Relaxed structures from a DFT study of a Ga dangling bond (backed by three N) near the interface of SiO2 on the polar faces of GaN

They can include metastable forms and reference structures, such as a clean host or a free molecule. Learned potentials proposed many of the starting structures, and made any amorphous part.

A periodic cell (Ga79H5N75O73Si33, net moment 1 μB), relaxed in r2SCAN:
265
Lattice="11.4786 0 0 -0.4415 11.4701 0 0.483 -0.349 25.1699" pbc="T T T"
N 2.301 8.862 0.434
N 8.458 7.216 0.509
N 4.593 11.128 0.601
N 9.38 4.197 0.7
N 6.247 4.895 0.744
N 3.22 5.747 0.719
N 0.116 6.495 0.718
N 5.409 8.024 0.687
N 1.887 0.476 0.843
N 10.709 9.577 0.825
N 7.721 10.368 0.839
N 10.313 1.202 0.904
N 7.196 1.94 0.893
N 1.008 3.484 0.85
N 4.108 2.738 0.963
Ga 4.071 9.362 1.217
Ga 3.718 0.898 1.347
Ga 8.012 5.446 1.268
Ga 1.878 7.077 1.267
Ga 10.252 7.749 1.255
Ga 7.197 8.562 1.324
Ga 1.028 10.104 1.317
Ga 6.759 0.127 1.382
Ga 8.976 2.446 1.436
Ga 2.761 4.011 1.44
Ga 11.12 4.754 1.365
Ga 4.996 6.215 1.372
Ga 0.563 1.718 1.498
Ga 5.879 3.2 1.523
Ga 9.453 10.903 1.492
N 10.251 7.788 3.246
N 4.09 9.33 3.217
N 6.753 0.134 3.34
N 3.678 0.905 3.325
N 11.146 4.738 3.324
N 8.059 5.508 3.257
N 4.985 6.267 3.313
N 1.897 7.059 3.251
N 7.191 8.549 3.275
N 1.022 10.084 3.279
N 0.583 1.692 3.418
N 8.952 2.451 3.388
N 5.868 3.204 3.437
N 2.766 3.991 3.373
N 9.418 10.859 3.415
Ga 0.121 6.537 3.909
Ga 8.506 7.274 3.937
Ga 5.415 8.062 3.918
Ga 2.348 8.828 3.93
Ga 10.742 9.554 3.945
Ga 1.913 0.391 3.962
Ga 10.288 1.183 4.024
Ga 7.191 1.912 4.009
Ga 4.084 2.691 4.002
Ga 0.999 3.487 3.999
Ga 9.374 4.253 3.965
Ga 6.316 5.009 3.981
Ga 3.215 5.785 3.953
Ga 7.635 10.328 3.97
Ga 4.545 11.094 3.954
N 1.898 0.393 5.915
N 7.177 1.926 5.944
N 0.999 3.472 5.932
N 9.375 4.255 5.918
N 6.308 5.012 5.929
N 3.231 5.774 5.904
N 0.132 6.533 5.888
N 8.507 7.286 5.902
N 5.431 8.057 5.886
N 2.352 8.837 5.894
N 10.749 9.567 5.899
N 7.637 10.332 5.923
N 4.549 11.102 5.912
N 10.289 1.173 5.97
N 4.081 2.701 5.953
Ga 8.941 2.46 6.54
Ga 11.15 4.74 6.533
Ga 1.912 7.052 6.516
Ga 10.27 7.803 6.535
Ga 9.414 10.829 6.545
Ga 6.756 0.137 6.57
Ga 3.657 0.897 6.56
Ga 0.597 1.679 6.567
Ga 5.862 3.225 6.558
Ga 2.755 3.999 6.553
Ga 8.057 5.519 6.595
Ga 4.993 6.286 6.573
Ga 7.187 8.557 6.574
Ga 4.123 9.323 6.561
Ga 1.018 10.094 6.568
N 6.77 0.143 8.52
N 3.651 0.899 8.508
N 0.61 1.677 8.526
N 8.928 2.461 8.468
N 5.851 3.235 8.505
N 2.725 4.007 8.5
N 11.148 4.725 8.485
N 5.001 6.282 8.539
N 1.939 7.058 8.467
N 10.265 7.806 8.496
N 7.197 8.562 8.535
N 4.145 9.323 8.514
N 1.02 10.108 8.544
N 9.441 10.818 8.494
N 8.042 5.514 8.561
Ga 10.271 1.178 9.021
Ga 0.148 6.529 8.983
Ga 7.168 1.948 9.134
Ga 4.062 2.719 9.066
Ga 9.376 4.223 9.137
Ga 3.247 5.755 9.143
Ga 2.378 8.855 9.125
Ga 1.915 0.408 9.23
Ga 0.981 3.462 9.191
Ga 6.274 4.99 9.245
Ga 8.507 7.294 9.202
Ga 5.45 8.053 9.248
Ga 10.754 9.557 9.204
Ga 7.675 10.346 9.165
Ga 4.554 11.114 9.158
N 10.237 1.19 10.899
N 3.989 2.769 10.95
N 0.219 6.53 10.888
N 7.138 1.967 11.081
N 9.373 4.213 11.077
N 3.241 5.758 11.129
N 2.396 8.853 11.079
N 7.744 10.37 11.11
N 4.55 11.153 11.093
N 0.906 3.434 11.215
N 8.528 7.27 11.184
N 5.496 8.046 11.213
N 10.794 9.5 11.242
N 1.934 0.414 11.293
N 6.225 4.956 11.26
Ga 1.946 7.071 11.379
Ga 11.112 4.831 11.635
Ga 6.789 0.16 11.687
Ga 3.777 1.032 11.724
Ga 0.435 1.57 11.715
Ga 8.925 2.418 11.678
Ga 5.728 3.118 11.73
Ga 10.342 7.632 11.685
Ga 9.53 10.912 11.682
Ga 2.721 3.972 11.81
Ga 8.027 5.453 11.769
Ga 7.257 8.62 11.873
Ga 4.166 9.369 11.905
Ga 1.097 10.05 11.921
Ga 4.962 6.303 11.968
O 10.722 6.041 13.098
O 10.959 0.326 13.194
O 4.883 2.041 13.199
H 2.721 3.943 13.333
O 6.692 -0.107 13.444
O 8.959 2.008 13.445
O 8.24 5.309 13.553
O 7.418 8.952 13.664
O 1.359 9.673 13.672
O 4.803 6.315 13.794
Si 9.822 0.924 14.266
Si 9.651 5.578 14.257
Si 7.075 10.365 14.392
Si 4.962 2.397 14.804
O 3.05 7.971 14.812
O 8.502 11.117 14.766
O 6.067 3.606 14.872
Si 2.34 9.426 14.918
O 10.161 4.247 14.992
O 3.502 10.571 14.97
Si 3.905 6.626 15.1
O 3.512 2.882 15.331
O 2.792 5.437 15.293
O 9.639 6.831 15.283
O 10.569 1.663 15.494
O 5.401 1.152 15.724
O 0.983 3.451 15.705
O 6.08 10.211 15.681
Si 2.491 3.982 15.932
Si 10.89 3.184 15.961
O 7.363 5.84 16.008
Si 4.708 11.032 15.961
Si 6.776 4.31 16.152
O 1.528 9.485 16.304
Si 8.514 6.94 16.427
O 4.739 6.781 16.523
O 8.176 8.517 16.643
O 7.904 3.299 16.706
O 10.495 9.859 16.854
O 5.612 4.447 17.279
O 10.344 3.34 17.496
O 2.639 4.098 17.513
Si 0.486 9.559 17.507
Si 9.011 9.643 17.477
O 4.223 10.765 17.482
O 8.103 10.971 17.67
Si 5.253 5.934 17.839
O 9.104 6.459 17.856
Si 8.807 3.2 18.058
O 0.495 8.143 18.315
O 0.923 10.767 18.518
O 6.588 6.435 18.663
O 8.55 1.814 18.83
Si 2.746 4.851 18.919
O 4.057 5.811 18.915
Si 4.866 -0.202 19.008
Si 7.998 0.305 18.985
O 9.35 9.178 18.999
O 6.408 0.251 19.134
O 8.335 4.362 19.096
Si 8.12 5.972 19.053
O 1.45 5.779 19.199
O 3.983 1.139 19.259
Si 0.98 7.275 19.598
Si 1.192 -0.16 20.045
O 2.902 3.64 19.956
O 4.015 10.03 20
O 2.261 8.023 20.241
O 1.643 1.38 20.27
Si 3.124 2.078 20.275
Si 9.422 10.092 20.345
O 8.139 11.068 20.331
O 8.583 6.627 20.447
O 10.686 11.09 20.45
O 11.224 7.105 20.655
Si 2.861 9.358 20.936
O 1.666 10.442 21.05
Si 9.761 7.355 21.292
O 9.485 8.944 21.468
O 3.962 2.173 21.652
O 5.35 0.029 22.329
O 3.244 8.921 22.461
Si 4.837 1.47 22.795
O 9.653 6.747 22.815
O 5.732 8.96 23.404
O 4.917 4.466 23.509
O 11.063 4.595 23.538
O 1.118 7.654 23.508
O 6.054 2.236 23.557
O 9.781 2.232 23.616
O 8.364 4.415 23.631
O 2.326 5.046 23.561
O 1.123 1.194 23.724
O 6.974 6.564 23.654
O 7.792 -0.244 23.796
O 4.278 6.91 23.799
O 8.325 8.639 23.824
Si 2.29 8.704 23.775
Ga 5.605 10.7 23.778
O 9.918 10.655 23.819
O 3.703 1.04 23.945
Ga 0.761 5.904 23.926
Si 8.528 7.053 23.938
O 1.649 10.206 23.867
Si 9.793 3.772 24.044
Ga 6.604 4.003 23.962
Ga 10.859 0.897 24.099
Si 3.776 5.384 24.091
Si 5.736 7.561 24.086
Si 8.45 10.173 24.238
Si 2.315 0.285 24.252
H 7.652 1.559 25.037
H 1.502 3.085 24.996
H 11.137 9.347 24.978
H 4.665 2.415 25.117

A periodic cell (Ga79H5N75O73Si33, charge +1), relaxed in HSE06:
265
Lattice="11.4786 0 0 -0.4415 11.4701 0 0.483 -0.349 25.1699" pbc="T T T"
N 8.463 7.224 0.518
N 2.309 8.867 0.455
N 4.599 11.133 0.623
N 9.387 4.204 0.717
N 3.227 5.752 0.735
N 0.124 6.5 0.737
N 5.414 8.03 0.708
N 6.25 4.899 0.76
N 10.716 9.583 0.842
N 1.896 0.478 0.861
N 10.317 1.208 0.921
N 7.201 1.945 0.913
N 1.015 3.489 0.868
N 7.726 10.37 0.863
N 4.113 2.741 0.978
Ga 4.077 9.368 1.227
Ga 8.016 5.452 1.267
Ga 1.886 7.083 1.275
Ga 10.259 7.755 1.261
Ga 7.203 8.565 1.331
Ga 1.036 10.107 1.324
Ga 6.764 0.132 1.392
Ga 3.724 0.902 1.357
Ga 8.982 2.452 1.443
Ga 2.768 4.015 1.448
Ga 11.127 4.76 1.373
Ga 5.002 6.22 1.381
Ga 0.568 1.722 1.504
Ga 5.883 3.204 1.532
Ga 9.46 10.909 1.5
N 4.095 9.336 3.236
N 3.683 0.91 3.343
N 11.151 4.745 3.337
N 8.063 5.515 3.265
N 4.989 6.274 3.328
N 1.903 7.066 3.267
N 10.256 7.794 3.258
N 7.195 8.554 3.288
N 1.027 10.088 3.293
N 6.757 0.139 3.357
N 0.587 1.697 3.429
N 8.957 2.458 3.4
N 5.872 3.21 3.449
N 2.771 3.998 3.386
N 9.422 10.864 3.428
Ga 0.125 6.543 3.909
Ga 8.511 7.279 3.937
Ga 5.42 8.068 3.921
Ga 2.353 8.834 3.936
Ga 10.746 9.56 3.946
Ga 1.916 0.397 3.963
Ga 10.293 1.189 4.024
Ga 7.196 1.919 4.01
Ga 4.089 2.698 4.003
Ga 1.003 3.493 3.999
Ga 9.378 4.26 3.964
Ga 6.321 5.015 3.979
Ga 3.219 5.791 3.955
Ga 7.641 10.333 3.97
Ga 4.549 11.1 3.959
N 1.9 0.4 5.924
N 1.002 3.479 5.938
N 9.378 4.262 5.923
N 6.313 5.018 5.934
N 3.232 5.782 5.915
N 0.136 6.54 5.899
N 8.512 7.292 5.909
N 5.433 8.065 5.903
N 2.356 8.843 5.914
N 10.751 9.573 5.907
N 7.641 10.338 5.932
N 4.552 11.108 5.93
N 10.292 1.18 5.977
N 7.181 1.932 5.951
N 4.084 2.709 5.96
Ga 3.657 0.909 6.55
Ga 8.945 2.468 6.534
Ga 2.756 4.005 6.547
Ga 11.152 4.746 6.528
Ga 1.912 7.055 6.513
Ga 10.273 7.809 6.532
Ga 9.418 10.837 6.54
Ga 6.764 0.145 6.561
Ga 0.599 1.688 6.561
Ga 5.866 3.231 6.551
Ga 8.061 5.524 6.588
Ga 4.997 6.287 6.561
Ga 7.196 8.563 6.566
Ga 4.126 9.33 6.56
Ga 1.016 10.104 6.562
N 6.775 0.152 8.523
N 3.648 0.913 8.509
N 0.613 1.685 8.527
N 8.929 2.468 8.467
N 5.853 3.24 8.505
N 2.725 4.017 8.5
N 11.149 4.732 8.486
N 5.005 6.283 8.54
N 1.937 7.063 8.479
N 10.268 7.814 8.5
N 7.204 8.568 8.54
N 4.145 9.333 8.55
N 9.44 10.824 8.496
N 8.044 5.521 8.561
N 1.016 10.118 8.553
Ga 10.274 1.186 9.009
Ga 0.141 6.532 8.98
Ga 7.174 1.959 9.125
Ga 4.063 2.735 9.056
Ga 9.379 4.23 9.127
Ga 3.249 5.758 9.134
Ga 2.354 8.856 9.089
Ga 4.56 11.155 9.116
Ga 1.913 0.42 9.225
Ga 0.981 3.471 9.183
Ga 6.282 4.99 9.234
Ga 8.515 7.296 9.195
Ga 5.472 8.038 9.201
Ga 10.748 9.563 9.2
Ga 7.679 10.355 9.161
N 10.239 1.2 10.887
N 3.991 2.779 10.942
N 0.216 6.545 10.891
N 7.13 1.969 11.077
N 9.371 4.221 11.069
N 3.243 5.771 11.123
N 2.39 8.858 11.098
N 7.745 10.379 11.112
N 4.539 11.173 11.097
N 0.901 3.447 11.212
N 8.519 7.278 11.178
N 5.487 8.058 11.23
N 10.791 9.501 11.245
N 1.935 0.426 11.297
N 6.226 4.965 11.253
Ga 1.938 7.059 11.371
Ga 4.169 9.374 11.483
Ga 11.105 4.84 11.631
Ga 6.809 0.175 11.7
Ga 3.759 1.066 11.741
Ga 0.431 1.586 11.703
Ga 8.926 2.426 11.66
Ga 5.726 3.127 11.721
Ga 10.333 7.633 11.693
Ga 9.533 10.927 11.672
Ga 2.715 3.979 11.798
Ga 8.03 5.457 11.766
Ga 7.281 8.633 11.881
Ga 1.066 10.08 11.937
Ga 4.955 6.277 11.975
O 10.692 6.062 13.081
O 10.957 0.337 13.174
O 4.866 2.037 13.188
H 2.731 3.953 13.324
O 8.93 1.979 13.414
O 6.173 11.259 13.421
O 8.235 5.307 13.544
O 7.402 8.921 13.673
O 1.396 9.682 13.66
O 4.799 6.317 13.788
Si 9.809 0.921 14.244
Si 9.64 5.575 14.254
Si 7.06 10.336 14.392
O 3.043 7.949 14.749
O 8.483 11.109 14.707
Si 4.94 2.388 14.803
O 6.048 3.589 14.871
O 10.172 4.235 14.949
Si 2.341 9.402 14.924
O 3.538 10.507 14.941
Si 3.891 6.607 15.093
O 3.491 2.873 15.322
O 2.78 5.419 15.264
O 9.629 6.809 15.292
O 10.549 1.661 15.467
O 5.373 1.129 15.696
O 0.97 3.434 15.697
O 6.092 10.209 15.696
Si 10.876 3.177 15.946
Si 2.472 3.974 15.928
O 7.347 5.83 15.998
Si 4.707 11.012 15.961
Si 6.757 4.304 16.15
O 1.536 9.455 16.303
Si 8.5 6.92 16.434
O 4.712 6.77 16.515
O 8.181 8.498 16.648
O 7.884 3.297 16.699
O 10.507 9.815 16.841
O 5.589 4.444 17.264
O 10.32 3.334 17.471
O 2.616 4.116 17.5
Si 0.49 9.526 17.511
Si 9.026 9.619 17.478
O 4.206 10.756 17.471
O 8.133 10.954 17.657
Si 5.236 5.926 17.835
O 9.083 6.431 17.855
Si 8.789 3.189 18.048
O 0.514 8.112 18.312
O 0.913 10.741 18.51
O 6.574 6.417 18.654
O 8.533 1.799 18.804
Si 2.738 4.837 18.922
O 4.043 5.804 18.907
Si 4.872 -0.233 19.006
Si 8.007 0.283 18.966
O 9.372 9.169 18.998
O 6.42 0.196 19.104
O 8.319 4.342 19.093
Si 8.102 5.951 19.055
O 1.444 5.754 19.227
O 4.009 1.114 19.273
Si 0.976 7.254 19.61
O 2.918 3.61 19.93
Si 1.198 -0.179 20.036
O 4.017 10 19.992
O 1.657 1.357 20.25
Si 3.136 2.055 20.271
O 2.253 8.001 20.253
Si 9.429 10.083 20.342
O 8.153 11.064 20.313
O 8.571 6.611 20.441
O 10.697 11.072 20.454
O 11.208 7.101 20.652
Si 2.862 9.336 20.934
O 1.674 10.425 21.035
Si 9.744 7.346 21.286
O 9.465 8.934 21.46
O 3.952 2.164 21.657
O 5.361 0.045 22.349
O 3.243 8.914 22.462
Si 4.833 1.48 22.805
O 9.631 6.752 22.812
O 5.727 8.97 23.436
O 4.933 4.503 23.515
O 1.133 7.656 23.538
O 9.796 2.247 23.636
O 6.035 2.258 23.571
O 11.061 4.616 23.561
O 2.338 5.049 23.584
O 8.368 4.425 23.66
O 6.971 6.576 23.674
O 7.796 -0.236 23.835
O 1.129 1.189 23.755
O 4.273 6.93 23.83
O 8.321 8.647 23.844
Si 2.307 8.703 23.787
Ga 5.612 10.712 23.791
Ga 0.777 5.907 23.941
Si 8.525 7.061 23.946
O 1.675 10.207 23.885
O 9.916 10.66 23.852
O 3.708 1.044 23.96
Ga 6.608 4.014 23.969
Ga 10.862 0.902 24.111
Si 9.8 3.784 24.061
Si 3.785 5.398 24.106
Si 5.737 7.57 24.107
Si 2.326 0.285 24.27
Si 8.451 10.177 24.262
H 1.509 3.088 25.016
H 11.144 9.355 24.997
H 7.658 1.56 25.059
H 4.673 2.41 25.133

A periodic cell (Ga79H5N75O73Si33, net moment 1 μB), relaxed in HSE06:
265
Lattice="11.4786 0 0 -0.4415 11.4701 0 0.483 -0.349 25.1699" pbc="T T T"
N 2.306 8.864 0.448
N 8.46 7.222 0.514
N 4.595 11.131 0.619
N 9.382 4.201 0.709
N 3.224 5.748 0.726
N 0.121 6.497 0.729
N 5.412 8.027 0.701
N 6.248 4.896 0.753
N 10.712 9.581 0.834
N 1.893 0.476 0.855
N 10.313 1.205 0.916
N 7.197 1.941 0.909
N 1.011 3.484 0.859
N 7.721 10.368 0.857
N 4.111 2.736 0.973
Ga 4.074 9.364 1.228
Ga 8.014 5.45 1.27
Ga 1.883 7.078 1.273
Ga 10.256 7.752 1.261
Ga 7.2 8.562 1.333
Ga 1.031 10.105 1.323
Ga 6.759 0.13 1.396
Ga 3.72 0.899 1.363
Ga 8.977 2.449 1.444
Ga 2.765 4.01 1.443
Ga 11.124 4.755 1.371
Ga 4.999 6.217 1.379
Ga 0.564 1.718 1.504
Ga 5.879 3.202 1.532
Ga 9.456 10.905 1.5
N 10.251 7.79 3.249
N 4.092 9.332 3.227
N 3.679 0.904 3.34
N 11.146 4.738 3.326
N 8.059 5.511 3.26
N 4.986 6.27 3.319
N 1.899 7.061 3.255
N 7.19 8.549 3.284
N 1.023 10.084 3.284
N 6.752 0.134 3.353
N 0.583 1.692 3.424
N 8.952 2.453 3.395
N 5.868 3.206 3.444
N 2.767 3.992 3.375
N 9.418 10.86 3.422
Ga 0.12 6.537 3.907
Ga 8.507 7.274 3.94
Ga 5.414 8.063 3.926
Ga 2.349 8.829 3.934
Ga 10.742 9.554 3.948
Ga 1.911 0.39 3.968
Ga 10.288 1.184 4.027
Ga 7.191 1.915 4.013
Ga 4.083 2.694 4.007
Ga 0.999 3.488 4
Ga 9.374 4.255 3.967
Ga 6.316 5.012 3.984
Ga 3.216 5.785 3.952
Ga 7.636 10.328 3.974
Ga 4.544 11.093 3.965
N 1.896 0.391 5.919
N 7.175 1.926 5.948
N 0.998 3.473 5.93
N 9.372 4.256 5.916
N 6.306 5.013 5.93
N 3.229 5.774 5.897
N 0.129 6.533 5.88
N 8.507 7.286 5.902
N 5.427 8.059 5.898
N 2.352 8.838 5.895
N 10.748 9.566 5.9
N 7.636 10.331 5.928
N 4.546 11.099 5.927
N 10.287 1.173 5.972
N 4.078 2.704 5.955
Ga 8.941 2.463 6.538
Ga 11.149 4.742 6.531
Ga 1.907 7.048 6.506
Ga 10.272 7.8 6.537
Ga 9.415 10.828 6.544
Ga 6.757 0.138 6.567
Ga 3.652 0.903 6.555
Ga 0.596 1.682 6.565
Ga 5.86 3.227 6.556
Ga 2.751 4.005 6.556
Ga 8.055 5.519 6.594
Ga 4.984 6.281 6.573
Ga 7.19 8.555 6.571
Ga 4.115 9.32 6.572
Ga 1.016 10.091 6.571
N 1.93 7.053 8.436
N 6.768 0.144 8.522
N 3.645 0.907 8.505
N 0.609 1.673 8.521
N 8.924 2.461 8.464
N 5.847 3.235 8.502
N 2.719 4.018 8.497
N 11.144 4.722 8.473
N 4.989 6.277 8.538
N 10.266 7.804 8.49
N 7.202 8.56 8.536
N 4.132 9.32 8.546
N 1.017 10.099 8.545
N 9.435 10.817 8.492
N 8.035 5.515 8.557
Ga 10.27 1.179 9.01
Ga 0.161 6.527 9
Ga 7.167 1.954 9.127
Ga 4.052 2.735 9.058
Ga 9.376 4.227 9.128
Ga 2.337 8.806 9.136
Ga 4.549 11.139 9.12
Ga 1.91 0.4 9.224
Ga 0.977 3.465 9.182
Ga 6.267 4.99 9.239
Ga 3.214 5.779 9.18
Ga 8.518 7.289 9.199
Ga 5.464 8.03 9.203
Ga 10.749 9.551 9.201
Ga 7.676 10.346 9.163
N 10.235 1.191 10.886
N 3.99 2.766 10.94
N 0.221 6.524 10.87
N 7.128 1.962 11.075
N 9.362 4.211 11.066
N 3.227 5.768 11.112
N 2.38 8.826 11.084
N 7.743 10.374 11.11
N 4.54 11.16 11.099
N 0.898 3.433 11.2
N 8.519 7.276 11.179
N 5.488 8.056 11.223
N 10.791 9.497 11.236
N 1.931 0.414 11.281
N 6.222 4.961 11.252
Ga 4.137 9.351 11.464
Ga 11.11 4.846 11.606
Ga 6.802 0.166 11.693
Ga 3.75 1.054 11.725
Ga 0.436 1.58 11.689
Ga 8.924 2.421 11.657
Ga 5.721 3.124 11.714
Ga 10.359 7.61 11.669
Ga 9.539 10.916 11.667
Ga 2.713 3.998 11.786
Ga 8.026 5.455 11.766
Ga 1.894 7.021 11.808
Ga 7.275 8.625 11.877
Ga 1.092 10.041 11.914
Ga 4.917 6.272 11.958
O 10.663 6.037 13.073
O 10.954 0.334 13.173
O 4.873 2.046 13.195
H 2.72 3.895 13.313
O 6.639 -0.167 13.43
O 8.942 1.992 13.418
O 8.208 5.302 13.552
O 7.399 8.944 13.669
O 1.438 9.76 13.664
O 4.799 6.355 13.786
Si 9.819 0.927 14.24
Si 9.622 5.572 14.246
Si 7.069 10.359 14.389
O 8.493 11.122 14.727
Si 4.944 2.404 14.802
O 3.085 8.01 14.843
O 6.048 3.609 14.881
Si 2.358 9.452 14.933
O 10.144 4.245 14.977
O 3.547 10.566 14.961
Si 3.901 6.637 15.097
O 3.497 2.889 15.329
O 2.793 5.447 15.278
O 9.618 6.815 15.281
O 10.566 1.669 15.464
O 5.394 1.164 15.719
O 0.97 3.466 15.695
O 6.106 10.234 15.699
Si 10.88 3.187 15.943
Si 2.477 3.997 15.919
O 7.352 5.83 16.021
Si 4.728 11.045 15.967
Si 6.763 4.303 16.161
O 1.527 9.52 16.303
Si 8.505 6.925 16.434
O 4.738 6.765 16.522
O 7.889 3.292 16.709
O 8.18 8.502 16.661
O 10.495 9.84 16.852
O 5.606 4.437 17.29
O 10.332 3.328 17.478
O 2.617 4.121 17.499
Si 0.485 9.558 17.507
Si 9.017 9.629 17.486
O 4.236 10.776 17.482
O 8.114 10.957 17.678
Si 5.248 5.926 17.84
O 9.095 6.442 17.859
Si 8.802 3.19 18.051
O 0.517 8.138 18.305
O 0.902 10.765 18.522
O 6.583 6.418 18.67
O 8.546 1.805 18.821
Si 2.74 4.849 18.914
O 4.051 5.807 18.912
Si 4.877 -0.212 19.014
Si 8.006 0.296 18.986
O 9.371 9.182 19.007
O 6.419 0.23 19.143
O 8.337 4.348 19.096
Si 8.113 5.955 19.055
O 1.449 5.774 19.215
O 3.997 1.127 19.272
Si 0.979 7.273 19.598
O 2.907 3.625 19.933
Si 1.194 -0.164 20.048
O 4.019 10.018 19.998
O 2.256 8.018 20.244
O 1.653 1.372 20.267
Si 3.132 2.071 20.273
O 8.154 11.072 20.331
O 8.581 6.615 20.444
Si 9.43 10.092 20.352
O 10.696 11.083 20.474
O 11.215 7.115 20.646
Si 2.864 9.348 20.934
O 1.676 10.437 21.04
Si 9.752 7.353 21.287
O 9.471 8.939 21.467
O 3.962 2.176 21.651
O 5.351 0.043 22.353
O 3.242 8.914 22.459
Si 4.83 1.483 22.804
O 9.637 6.755 22.812
O 5.726 8.969 23.429
O 4.932 4.501 23.507
O 1.133 7.655 23.529
O 9.796 2.246 23.625
O 6.036 2.256 23.567
O 8.366 4.42 23.648
O 11.059 4.615 23.554
O 2.338 5.051 23.573
O 1.123 1.184 23.747
O 6.972 6.576 23.667
O 7.791 -0.239 23.826
O 4.274 6.927 23.822
O 8.319 8.646 23.839
Si 2.306 8.702 23.785
Ga 5.606 10.709 23.796
O 9.91 10.66 23.845
Ga 0.775 5.905 23.939
Si 8.526 7.061 23.944
O 1.677 10.207 23.878
O 3.698 1.056 23.952
Ga 6.606 4.013 23.97
Ga 10.857 0.901 24.111
Si 9.797 3.782 24.056
Si 3.784 5.396 24.101
Si 5.737 7.569 24.103
Si 2.322 0.286 24.267
Si 8.446 10.176 24.26
H 1.504 3.081 25.008
H 11.138 9.352 24.989
H 7.652 1.557 25.055
H 4.671 2.402 25.129
